Relaxed surfaces of CaCN2Zr2 (P-3m1)

Miller indices refer to the conventional cell with roughly a = 3.4 Å, c = 8.0 Å. A slab's termination, or an adsorbate's site, needn't be the most stable one. Unless it was free, the lattice is the bulk crystal's, which may come from another functional.

A (01-12) slab (5 C, 5 Ca, 10 N and 10 Zr atoms), relaxed in r2SCAN:
30
Lattice="3.3178 0 0 0 10.121 0 0 0 24.7122" pbc="T T F"
Ca 0 10.114 7.519
N 1.659 1.905 7.616
C 1.659 5.086 7.71
Zr 0 3.338 7.754
Zr 0 6.694 7.756
N 1.659 8.26 7.782
N 0 3.459 9.873
Ca 1.659 1.598 9.996
Zr 1.659 5.014 10.01
C 0 6.685 9.971
Zr 1.659 8.411 9.962
N 0 9.891 10.103
N 1.659 5.121 12.232
Zr 0 6.66 12.348
Ca 0 3.263 12.356
C 1.659 8.323 12.356
Zr 0 9.987 12.364
N 1.659 1.405 12.48
N 0 6.756 14.609
Zr 1.659 1.511 14.702
Ca 1.659 4.928 14.716
C 0 9.962 14.741
N 0 3.067 14.839
Zr 1.659 8.236 14.75
N 1.659 8.387 16.93
C 1.659 1.44 17.002
Zr 0 3.188 16.958
Zr 0 9.953 16.956
N 1.659 4.621 17.096
Ca 0 6.533 17.194

A (01-13) slab (12 C, 12 Ca, 24 N and 24 Zr atoms), relaxed in r2SCAN:
72
Lattice="6.6356 0 0 -1.6589 11.9881 0 0 0 27.0012" pbc="T T F"
Ca 4.972 11.526 7.437
N 3.397 10.037 8.045
N -0.079 10.044 8.058
Zr 4.975 8.543 8.346
Zr 1.659 8.68 8.296
C 0.015 6.994 8.604
C 3.303 6.998 8.623
Zr 4.977 5.341 9.003
Zr 1.658 5.375 8.985
N -0.005 3.893 9.146
N 3.321 3.904 9.148
Ca 1.675 2.116 9.482
Ca 4.955 2.107 9.477
N -0.001 0.272 9.754
N 3.313 0.303 10.051
Zr 0.021 10.785 10.089
Zr 3.296 10.785 10.104
C 1.654 9.105 10.457
C 4.979 9.067 10.513
Zr 0.004 7.448 10.87
Zr 3.316 7.44 10.864
N 1.659 5.903 11.048
N 4.975 5.894 11.051
Ca 0.005 4.098 11.552
Ca 3.31 4.099 11.55
N 1.645 2.32 11.973
N 4.986 2.322 12.008
Zr 0.001 0.842 12.207
Zr 3.317 0.815 12.154
C -0.01 11.173 12.515
C 3.33 11.158 12.459
Zr 1.667 9.531 12.815
Zr 4.97 9.55 12.777
N 0.015 7.994 13.001
N 3.307 8.005 13.014
Ca 1.657 6.196 13.501
Ca 4.978 6.2 13.5
N -0.015 4.402 14
N 3.328 4.391 13.987
Zr 1.665 2.846 14.224
Zr 4.969 2.865 14.186
C 0.01 1.223 14.486
C 3.306 1.238 14.542
Zr -0.001 11.554 14.794
Zr 3.319 11.581 14.847
N 1.649 10.074 14.993
N 4.991 10.076 15.028
Ca -0.005 8.298 15.449
Ca 3.326 8.297 15.451
N 1.661 6.502 15.95
N 4.977 6.493 15.953
Zr -0.004 4.948 16.131
Zr 3.319 4.956 16.137
C 1.657 3.329 16.488
C 4.981 3.291 16.544
N 4.981 0.105 16.95
Zr -0.021 1.611 16.912
Zr 3.339 1.611 16.898
N 1.66 0.136 17.247
Ca 1.681 10.29 17.524
Ca 4.96 10.28 17.519
N 0.005 8.503 17.855
N 3.315 8.492 17.853
Zr 4.978 7.021 18.016
Zr 1.658 7.055 17.998
C -0.015 5.402 18.398
C 3.333 5.398 18.379
Zr 4.977 3.716 18.705
Zr 1.66 3.853 18.655
N 0.079 2.352 18.943
N 3.238 2.359 18.956
Ca 1.663 0.871 19.564
